Relaxed structures from a DFT study of a free-standing 0.84 nm thick (111) film of PtAl (P213); 12 atomic layers, unlike faces with the top one Pt-terminated and cut 0.87 Å above the next Al layer

They can include metastable forms, forms that only their symmetry keeps from distorting, and reference structures, such as a clean host or a free molecule. Many lattices were held, and may come from another functional.

A film (12 Al and 12 Pt atoms), relaxed in PBEsol:
24
Lattice="6.8977 0 0 3.4488 5.9736 0 0 0 23.3" pbc="T T F"
Al 6.898 3.982 7.743
Pt 2.815 0.395 8.505
Pt 5.148 2.241 8.505
Pt 2.383 3.338 8.505
Al 7.526 1.605 9.16
Al 4.525 4.627 9.16
Al 8.642 5.715 9.16
Pt 6.898 3.982 10.271
Al 3.449 1.991 10.4
Pt 1.702 0.243 11.203
Pt 5.836 1.352 11.203
Pt 2.808 4.378 11.203
Al 7.969 2.602 12.116
Al 5.167 3.745 12.116
Al 7.557 5.6 12.116
Pt 3.449 1.991 12.988
Al 0 0 13.083
Pt 6.173 2.432 14.048
Pt 8.603 4.129 14.048
Pt 5.918 5.385 14.048
Al 4.583 0.544 14.886
Al 1.628 1.733 14.886
Al 4.135 3.697 14.886
Pt 0 0 15.456

A film (12 Al and 12 Pt atoms), relaxed in r2SCAN:
24
Lattice="6.8977 0 0 3.4488 5.9736 0 0 0 23.3" pbc="T T F"
Al 6.898 3.982 7.753
Pt 2.81 0.389 8.48
Pt 5.156 2.239 8.48
Pt 2.381 3.346 8.48
Al 7.527 1.609 9.153
Al 4.528 4.624 9.153
Al 8.638 5.714 9.153
Pt 6.898 3.982 10.288
Al 3.449 1.991 10.383
Pt 1.699 0.26 11.202
Pt 5.823 1.341 11.202
Pt 2.824 4.373 11.202
Al 7.967 2.605 12.121
Al 5.17 3.745 12.121
Al 7.556 5.597 12.121
Pt 3.449 1.991 12.995
Al 0 0 13.097
Pt 6.169 2.429 14.059
Pt 8.607 4.129 14.059
Pt 5.916 5.39 14.059
Al 4.59 0.539 14.884
Al 1.621 1.729 14.884
Al 4.136 3.706 14.884
Pt 0 0 15.481
